Relaxed surfaces of LuNi4Sn (F-43m)

Miller indices refer to the conventional cell with roughly a = 6.9 Å. A slab's termination, or an adsorbate's site, needn't be the most stable one. Unless it was free, the lattice is the bulk crystal's, which may come from another functional.

A (100) slab with C added as an adsorbate (1 C, 6 Lu, 24 Ni and 6 Sn atoms), relaxed in RPBE with the first 25 atoms held:
37
Lattice="7.0795 0 0 0 7.0795 0 0 0 25.8593" pbc="T T F"
Lu 0 0 6.652
Ni 4.549 0.672 7.417
Ni 6.412 2.535 7.398
Ni 0.668 4.544 7.398
Ni 2.53 6.408 7.417
Sn 2.085 2.076 7.745
Sn 4.995 5.003 7.745
Ni 4.451 2.652 8.934
Ni 2.628 4.427 8.934
Ni 6.221 0.89 9.19
Ni 0.859 6.19 9.19
Lu 3.54 0 9.882
Lu 0 3.54 9.874
Ni 2.683 2.623 10.732
Ni 4.397 4.456 10.732
Ni 0.914 0.849 10.879
Ni 6.165 6.231 10.879
Sn 5.275 1.77 11.68
Sn 1.805 5.31 11.68
Ni 0.914 2.691 12.481
Ni 6.165 4.388 12.481
Ni 2.683 0.916 12.628
Ni 4.397 6.163 12.628
Lu 0 0 13.486
Lu 3.54 3.54 13.477
Ni 4.481 0.888 14.24
Ni 6.224 2.655 14.192
Ni 0.892 4.444 14.212
Ni 2.652 6.24 14.355
Sn 1.789 1.764 15.466
Ni 6.39 1.042 16.002
Ni 2.598 4.376 16.024
Ni 0.868 6.26 15.99
Ni 4.313 2.458 16.053
Sn 4.478 6.44 16.371
C 4.365 4.201 16.494
Lu 6.685 3.918 16.569

A (100) slab with C added as an adsorbate (1 C, 6 Lu, 24 Ni and 6 Sn atoms), relaxed in RPBE with the first 25 atoms held:
37
Lattice="7.0795 0 0 0 7.0795 0 0 0 25.8593" pbc="T T F"
Lu 0 0 6.652
Ni 4.549 0.672 7.417
Ni 6.412 2.535 7.398
Ni 0.668 4.544 7.398
Ni 2.53 6.408 7.417
Sn 2.085 2.076 7.745
Sn 4.995 5.003 7.745
Ni 4.451 2.652 8.934
Ni 2.628 4.427 8.934
Ni 6.221 0.89 9.19
Ni 0.859 6.19 9.19
Lu 3.54 0 9.882
Lu 0 3.54 9.874
Ni 2.683 2.623 10.732
Ni 4.397 4.456 10.732
Ni 0.914 0.849 10.879
Ni 6.165 6.231 10.879
Sn 5.275 1.77 11.68
Sn 1.805 5.31 11.68
Ni 0.914 2.691 12.481
Ni 6.165 4.388 12.481
Ni 2.683 0.916 12.628
Ni 4.397 6.163 12.628
Lu 0 0 13.486
Lu 3.54 3.54 13.477
Ni 6.213 2.64 14.197
Ni 0.843 4.417 14.246
Ni 2.606 6.172 14.346
Ni 4.446 0.878 14.398
Sn 2.059 1.494 15.525
Sn 5.027 5.586 15.517
Ni 4.466 2.85 15.931
Ni 6.403 0.92 15.951
Ni 2.599 4.369 16.165
Ni 0.844 6.149 16.179
Lu 7.002 3.466 16.771
C 1.517 5.05 17.369

A (100) slab with C added as an adsorbate (1 C, 6 Lu, 24 Ni and 6 Sn atoms), relaxed in RPBE with the first 25 atoms held:
37
Lattice="7.0795 0 0 0 7.0795 0 0 0 25.8593" pbc="T T F"
Lu 0 0 6.652
Ni 4.549 0.672 7.417
Ni 6.412 2.535 7.398
Ni 0.668 4.544 7.398
Ni 2.53 6.408 7.417
Sn 2.085 2.076 7.745
Sn 4.995 5.003 7.745
Ni 4.451 2.652 8.934
Ni 2.628 4.427 8.934
Ni 6.221 0.89 9.19
Ni 0.859 6.19 9.19
Lu 3.54 0 9.882
Lu 0 3.54 9.874
Ni 2.683 2.623 10.732
Ni 4.397 4.456 10.732
Ni 0.914 0.849 10.879
Ni 6.165 6.231 10.879
Sn 5.275 1.77 11.68
Sn 1.805 5.31 11.68
Ni 0.914 2.691 12.481
Ni 6.165 4.388 12.481
Ni 2.683 0.916 12.628
Ni 4.397 6.163 12.628
Lu 0 0 13.486
Lu 3.54 3.54 13.477
Ni 6.267 2.651 14.093
Ni 0.844 4.444 14.132
Ni 2.597 6.224 14.432
Ni 4.359 0.937 14.484
C 5.231 2.251 15.509
Sn 1.938 1.468 15.701
Sn 4.859 5.735 15.767
Ni 0.578 6.032 15.944
Ni 2.366 4.305 15.966
Ni 6.367 0.941 16.13
Ni 4.083 2.938 16.643
Lu 6.928 3.587 16.731

A (100) slab (6 Lu, 24 Ni and 6 Sn atoms), relaxed in RPBE with the first 25 atoms held:
36
Lattice="7.0795 0 0 0 7.0795 0 0 0 25.8593" pbc="T T F"
Lu 0 0 6.652
Ni 4.549 0.672 7.417
Ni 6.412 2.535 7.398
Ni 0.668 4.544 7.398
Ni 2.53 6.408 7.417
Sn 2.085 2.076 7.745
Sn 4.995 5.003 7.745
Ni 4.451 2.652 8.934
Ni 2.628 4.427 8.934
Ni 6.221 0.89 9.19
Ni 0.859 6.19 9.19
Lu 3.54 0 9.882
Lu 0 3.54 9.874
Ni 2.683 2.623 10.732
Ni 4.397 4.456 10.732
Ni 0.914 0.849 10.879
Ni 6.165 6.231 10.879
Sn 5.275 1.77 11.68
Sn 1.805 5.31 11.68
Ni 0.914 2.691 12.481
Ni 6.165 4.388 12.481
Ni 2.683 0.916 12.628
Ni 4.397 6.163 12.628
Lu 0 0 13.486
Lu 3.54 3.54 13.477
Ni 6.219 2.649 14.166
Ni 0.861 4.43 14.166
Ni 4.448 0.888 14.434
Ni 2.629 6.195 14.434
Sn 2.079 1.471 15.612
Sn 4.993 5.616 15.62
Ni 4.55 2.872 15.942
Ni 2.528 4.211 15.943
Ni 6.414 1.008 15.96
Ni 0.662 6.073 15.96
Lu 7.077 3.542 16.708

A (100) slab with O added as an adsorbate (6 Lu, 24 Ni, 1 O and 6 Sn atoms), relaxed in RPBE with the first 25 atoms held:
37
Lattice="7.0795 0 0 0 7.0795 0 0 0 25.8593" pbc="T T F"
Lu 0 0 6.652
Ni 4.549 0.672 7.417
Ni 6.412 2.535 7.398
Ni 0.668 4.544 7.398
Ni 2.53 6.408 7.417
Sn 2.085 2.076 7.745
Sn 4.995 5.003 7.745
Ni 4.451 2.652 8.934
Ni 2.628 4.427 8.934
Ni 6.221 0.89 9.19
Ni 0.859 6.19 9.19
Lu 3.54 0 9.882
Lu 0 3.54 9.874
Ni 2.683 2.623 10.732
Ni 4.397 4.456 10.732
Ni 0.914 0.849 10.879
Ni 6.165 6.231 10.879
Sn 5.275 1.77 11.68
Sn 1.805 5.31 11.68
Ni 0.914 2.691 12.481
Ni 6.165 4.388 12.481
Ni 2.683 0.916 12.628
Ni 4.397 6.163 12.628
Lu 0 0 13.486
Lu 3.54 3.54 13.477
Ni 6.23 2.655 14.244
Ni 0.864 4.439 14.186
Ni 4.474 0.91 14.346
Ni 2.632 6.201 14.389
Sn 2.041 1.512 15.476
Sn 5.037 5.575 15.48
Ni 2.603 4.25 15.904
Ni 0.695 6.154 15.923
Ni 6.239 0.894 16.146
Ni 4.437 2.717 16.129
Lu 0.031 3.57 16.789
O 5.71 2.178 17.422

A (100) slab with O added as an adsorbate (6 Lu, 24 Ni, 1 O and 6 Sn atoms), relaxed in RPBE with the first 25 atoms held:
37
Lattice="7.0795 0 0 0 7.0795 0 0 0 25.8593" pbc="T T F"
Lu 0 0 6.652
Ni 4.549 0.672 7.417
Ni 6.412 2.535 7.398
Ni 0.668 4.544 7.398
Ni 2.53 6.408 7.417
Sn 2.085 2.076 7.745
Sn 4.995 5.003 7.745
Ni 4.451 2.652 8.934
Ni 2.628 4.427 8.934
Ni 6.221 0.89 9.19
Ni 0.859 6.19 9.19
Lu 3.54 0 9.882
Lu 0 3.54 9.874
Ni 2.683 2.623 10.732
Ni 4.397 4.456 10.732
Ni 0.914 0.849 10.879
Ni 6.165 6.231 10.879
Sn 5.275 1.77 11.68
Sn 1.805 5.31 11.68
Ni 0.914 2.691 12.481
Ni 6.165 4.388 12.481
Ni 2.683 0.916 12.628
Ni 4.397 6.163 12.628
Lu 0 0 13.486
Lu 3.54 3.54 13.477
Ni 6.222 2.643 14.194
Ni 0.837 4.443 14.203
Ni 2.584 6.201 14.342
Ni 4.461 0.845 14.445
Sn 2.043 1.497 15.564
Sn 4.824 5.62 15.652
Ni 4.523 2.816 15.933
Ni 2.552 4.208 15.917
Ni 6.415 1.024 15.984
Ni 0.873 6.179 16.034
Lu 7.047 3.634 16.784
O 6.483 5.623 17.159
